Relaxed structures: Cmc21 WP2(010) on Pnnm CuSe2(001)

2 cells of WP2(010) on 1 of CuSe2(001), with [001] along [100]; the film is strained by +0.7% and −2.3% in the plane and +0.5% along its normal. The learned potential PET-MAD placed the film on the substrate, for up to three pairs of terminations. DFT then relaxed up to 6 Å on each side of the interface, with the rest of the substrate held and the rest of the film rigid, and the same atoms of each slab alone.

The interface (7 Cu, 24 P, 14 Se and 12 W atoms), relaxed in r2SCAN+rVV10:
57
Lattice="5.006 0 0 0 6.1953 0 0 0 43.2" pbc="T T F"
Se 0.847 2.285 7.229
Se 4.154 3.902 7.23
Cu 5.003 6.189 7.709
Cu 2.502 3.098 9.006
Se 3.379 0.775 9.22
Se 1.623 5.413 9.22
Se 0.928 2.388 10.996
Se 4.078 3.803 10.994
Cu 5.004 6.194 11.004
Se 3.434 0.707 12.865
Cu 2.503 3.098 12.865
Se 1.572 5.489 12.865
Se 4.089 3.818 14.682
Cu 0.041 6.187 14.724
Se 0.94 2.397 14.784
Se 3.417 0.753 16.462
Cu 2.553 3.132 16.634
Se 1.584 5.458 16.598
Se 4.3 3.854 18.308
Cu 4.792 0.054 18.367
Se 1.191 1.933 18.946
P 3.462 0.422 20.209
P 3.469 3.641 20.392
W 2.006 2.022 21.43
W 2.031 5.165 21.549
P 0.047 0.479 21.711
P 0.14 3.612 21.734
P 2.588 0.508 23.308
P 2.6 3.603 23.306
W 4.515 2.044 23.545
W 4.517 5.146 23.561
P 1.016 0.498 24.775
P 1.022 3.592 24.771
P 3.526 2.061 25.862
P 3.526 5.159 25.862
W 2.024 0.481 27.061
W 2.024 3.579 27.061
P 0.109 2.019 27.321
P 0.109 5.117 27.321
P 2.61 2.021 28.9
P 2.61 5.119 28.9
W 4.524 0.483 29.157
W 4.524 3.581 29.157
P 1.019 2.068 30.36
P 1.019 5.166 30.36
P 3.494 0.499 31.453
P 3.494 3.597 31.453
W 2.015 2.052 32.689
W 2.015 5.15 32.689
P 0.106 0.501 32.855
P 0.106 3.599 32.855
P 2.586 0.5 34.644
W 4.532 2.051 34.609
P 2.586 3.597 34.644
W 4.532 5.149 34.609
P 0.852 0.502 36.027
P 0.852 3.599 36.027

The slab of Pnnm CuSe2(001) alone (7 Cu and 14 Se atoms), relaxed in r2SCAN+rVV10:
21
Lattice="5.006 0 0 0 6.1953 0 0 0 25.6" pbc="T T F"
Se 0.847 2.285 7.162
Se 4.154 3.902 7.163
Cu 5.003 6.189 7.642
Cu 2.502 3.098 8.939
Se 3.379 0.775 9.152
Se 1.623 5.413 9.153
Se 0.928 2.388 10.928
Se 4.078 3.803 10.927
Cu 5.004 6.194 10.937
Se 3.434 0.707 12.798
Cu 2.503 3.098 12.798
Se 1.572 5.489 12.798
Cu 5.005 0.001 14.678
Se 0.933 2.394 14.676
Se 4.075 3.801 14.675
Se 3.385 0.766 16.448
Se 1.623 5.432 16.446
Cu 2.504 3.099 16.652
Cu 0.001 6.193 17.997
Se 0.859 2.293 18.449
Se 4.152 3.898 18.448

The strained slab of Cmc21 WP2(010) alone (24 P and 12 W atoms), relaxed in r2SCAN+rVV10:
36
Lattice="5.006 0 0 0 6.1953 0 0 0 30.24" pbc="T T F"
P 3.486 0.473 7.209
P 3.486 3.571 7.209
W 2.126 2.022 8.575
W 2.126 5.119 8.575
P 0.163 0.472 8.673
P 0.163 3.57 8.673
P 2.671 0.473 10.35
P 2.671 3.571 10.35
W 4.593 2.022 10.552
W 4.593 5.12 10.552
P 1.083 0.471 11.786
P 1.083 3.569 11.786
P 3.61 2.036 12.873
P 3.61 5.134 12.873
W 2.107 0.456 14.072
W 2.107 3.553 14.072
P 0.193 1.993 14.331
P 0.193 5.091 14.331
P 2.693 1.996 15.911
P 2.693 5.093 15.911
W 4.608 0.457 16.168
W 4.608 3.555 16.168
P 1.102 2.043 17.37
P 1.102 5.141 17.37
P 3.578 0.474 18.464
P 3.578 3.571 18.464
W 2.099 2.027 19.699
W 2.099 5.124 19.699
P 0.189 0.476 19.866
P 0.189 3.573 19.866
W 4.616 2.026 21.62
W 4.616 5.123 21.62
P 2.67 0.474 21.655
P 2.67 3.572 21.655
P 0.935 0.476 23.037
P 0.935 3.574 23.037
